Relaxed structures: Cccm SrGa2Te4(010) on Fd-3m Ge(111)

1 cell of SrGa2Te4(010) on 6 of Ge(111), with [100] along [1-21]; the film is strained by +3.1% and +2.5% in the plane and −1.5% along its normal. The learned potential PET-MAD placed the film on the substrate, for up to three pairs of terminations. DFT then relaxed up to 6 Å on each side of the interface, with the rest of the substrate held and the rest of the film rigid, and the same atoms of each slab alone.

The interface (16 Ga, 84 Ge, 6 H, 8 Sr and 32 Te atoms), relaxed in r2SCAN+rVV10:
146
Lattice="0 6.9296 0 -12.0024 0 0 0 0 60.48" pbc="T T F"
H -9.992 1.156 7.357
H -5.991 1.156 7.357
H -1.99 1.156 7.357
H -11.992 4.621 7.357
H -7.991 4.621 7.357
H -3.99 4.621 7.357
Ge -9.993 1.157 8.898
Ge -5.992 1.157 8.898
Ge -1.992 1.157 8.898
Ge -11.994 4.622 8.898
Ge -7.993 4.622 8.898
Ge -3.992 4.622 8.898
Ge -11.994 2.312 9.677
Ge -7.994 2.312 9.677
Ge -3.993 2.312 9.677
Ge -9.994 5.776 9.677
Ge -5.993 5.776 9.677
Ge -1.992 5.776 9.677
Ge -11.995 2.311 12.122
Ge -7.994 2.311 12.122
Ge -3.993 2.311 12.122
Ge -9.994 5.775 12.122
Ge -5.994 5.775 12.122
Ge -1.993 5.775 12.122
Ge -11.995 0.001 12.945
Ge -7.995 0.001 12.945
Ge -3.994 0.001 12.945
Ge -9.995 3.465 12.945
Ge -5.994 3.465 12.945
Ge -1.994 3.465 12.945
Ge -8.002 0 15.394
Ge -4.001 0 15.394
Ge 0 0 15.394
Ge -10.002 3.465 15.394
Ge -6.001 3.465 15.394
Ge -2 3.465 15.394
Ge -10.002 1.155 16.21
Ge -6.001 1.155 16.21
Ge -2 1.155 16.21
Ge -8.002 4.62 16.21
Ge -4.001 4.62 16.21
Ge 0 4.62 16.21
Ge -10.002 1.155 18.66
Ge -6.001 1.155 18.66
Ge -2 1.155 18.66
Ge -8.002 4.62 18.66
Ge -4.001 4.62 18.66
Ge 0 4.62 18.66
Ge -8.002 2.31 19.477
Ge -4.001 2.31 19.477
Ge 0 2.31 19.477
Ge -10.002 5.775 19.477
Ge -6.001 5.775 19.477
Ge -2 5.775 19.477
Ge -8.002 2.31 21.927
Ge -4.001 2.31 21.927
Ge 0 2.31 21.927
Ge -10.002 5.775 21.927
Ge -6.001 5.775 21.927
Ge -2 5.775 21.927
Ge -8.002 0 22.744
Ge -4.001 0 22.744
Ge 0 0 22.744
Ge -10.002 3.465 22.744
Ge -6.001 3.465 22.744
Ge -2 3.465 22.744
Ge -3.989 0.004 25.2
Ge -10.023 3.465 25.199
Ge -6.017 3.471 25.205
Ge -2.004 3.473 25.178
Ge -8.01 6.915 25.197
Ge -0.023 6.921 25.201
Ge -10.005 1.142 25.991
Ge -6.016 1.146 25.991
Ge -2.002 1.182 26.031
Ge -8.027 4.6 26.043
Ge -4.005 4.615 25.984
Ge -0.014 4.609 26.026
Ge -3.907 4.568 28.409
Ge -10.109 0.986 28.483
Ge -6.012 1.165 28.487
Ge -2.182 1.184 28.493
Ge -0.031 4.805 28.477
Ge -8.212 4.717 28.564
Ge -8.119 2.304 28.867
Ge -0.073 2.381 29.022
Ge -6 5.684 29.085
Ge -4.142 2.32 29.505
Ge -2.04 5.888 29.455
Ge -10.134 5.766 29.763
Sr -2.367 3.722 31.459
Te -11.316 2.436 31.756
Te -5.353 5.591 31.763
Te -7.739 2.163 33.517
Ga -11.544 0.535 33.608
Ga -5.709 0.528 33.61
Ga -5.821 3.89 33.838
Te -9.529 5.788 33.753
Te -1.588 5.812 33.844
Te -3.725 2.237 33.981
Ga -11.532 4.141 33.953
Te -11.629 2.186 35.699
Te -5.708 5.78 35.671
Sr -8.682 0.516 36.651
Sr -2.681 0.513 36.655
Te -5.672 2.135 37.536
Te -11.696 5.825 37.536
Ga -11.675 3.962 39.412
Ga -5.685 3.995 39.412
Te -9.646 2.237 39.532
Te -1.716 2.257 39.53
Te -7.719 5.723 39.53
Te -3.646 5.708 39.534
Ga -11.687 0.525 39.645
Ga -5.678 0.502 39.645
Te -5.693 2.366 41.519
Te -11.673 5.597 41.52
Sr -8.682 3.981 42.405
Sr -2.681 3.978 42.409
Te -11.696 2.361 43.29
Te -5.672 5.6 43.29
Ga -11.675 0.497 45.166
Ga -5.685 0.53 45.166
Te -3.646 2.243 45.288
Te -7.719 2.258 45.284
Te -9.646 5.701 45.286
Te -1.716 5.721 45.284
Ga -11.687 3.99 45.4
Ga -5.678 3.966 45.399
Te -11.673 2.132 47.274
Te -5.693 5.831 47.273
Sr -8.682 0.516 48.159
Sr -2.681 0.513 48.163
Te -5.649 2.269 49.04
Te -11.71 5.692 49.035
Te -9.744 2.068 50.928
Ga -11.803 3.835 50.923
Ga -5.553 4.122 50.927
Te -7.611 5.89 50.918
Te -1.744 2.097 51.133
Te -3.614 5.866 51.147
Ga -11.784 0.348 51.153
Ga -5.577 0.682 51.157
Te -5.723 2.519 53.067
Sr -8.686 3.991 53.138
Te -11.651 5.446 53.064

The strained slab of Cccm SrGa2Te4(010) alone (16 Ga, 8 Sr and 32 Te atoms), relaxed in r2SCAN+rVV10:
56
Lattice="0 6.9296 0 -12.0024 0 0 0 0 34.56" pbc="T T F"
Sr -2.704 4.019 6.48
Te -11.741 2.539 6.609
Te -5.671 5.497 6.61
Ga -5.792 0.398 8.516
Ga -11.616 0.707 8.514
Te -7.755 2.139 8.525
Te -9.65 5.897 8.521
Ga -5.823 3.891 8.744
Ga -11.582 4.144 8.743
Te -3.772 2.139 8.753
Te -1.632 5.895 8.753
Te -11.673 2.294 10.629
Te -5.735 5.741 10.632
Sr -2.705 0.549 11.528
Sr -8.706 0.552 11.524
Te -5.696 2.172 12.409
Te -11.72 5.862 12.409
Ga -11.699 3.998 14.285
Ga -5.709 4.031 14.285
Te -9.67 2.273 14.405
Te -1.74 2.293 14.403
Te -3.67 5.744 14.407
Te -7.743 5.759 14.402
Ga -5.702 0.538 14.518
Ga -11.71 0.562 14.518
Te -5.717 2.402 16.392
Te -11.697 5.634 16.393
Sr -8.706 4.017 17.278
Sr -2.705 4.014 17.282
Te -11.72 2.397 18.163
Te -5.696 5.636 18.163
Ga -11.699 0.533 20.039
Ga -5.709 0.566 20.039
Te -7.743 2.295 20.156
Te -3.67 2.28 20.161
Te -9.67 5.738 20.158
Te -1.74 5.758 20.157
Ga -11.71 4.027 20.272
Ga -5.702 4.003 20.272
Te -11.697 2.169 22.147
Te -5.717 5.867 22.145
Sr -2.705 0.549 23.036
Sr -8.706 0.552 23.032
Te -5.673 2.306 23.913
Te -11.734 5.729 23.908
Te -9.768 2.105 25.8
Ga -11.827 3.872 25.796
Ga -5.577 4.158 25.8
Te -7.635 5.927 25.791
Ga -11.808 0.385 26.026
Ga -5.6 0.719 26.03
Te -1.768 2.134 26.006
Te -3.638 5.903 26.02
Te -5.747 2.555 27.94
Te -11.675 5.483 27.937
Sr -8.71 4.027 28.011
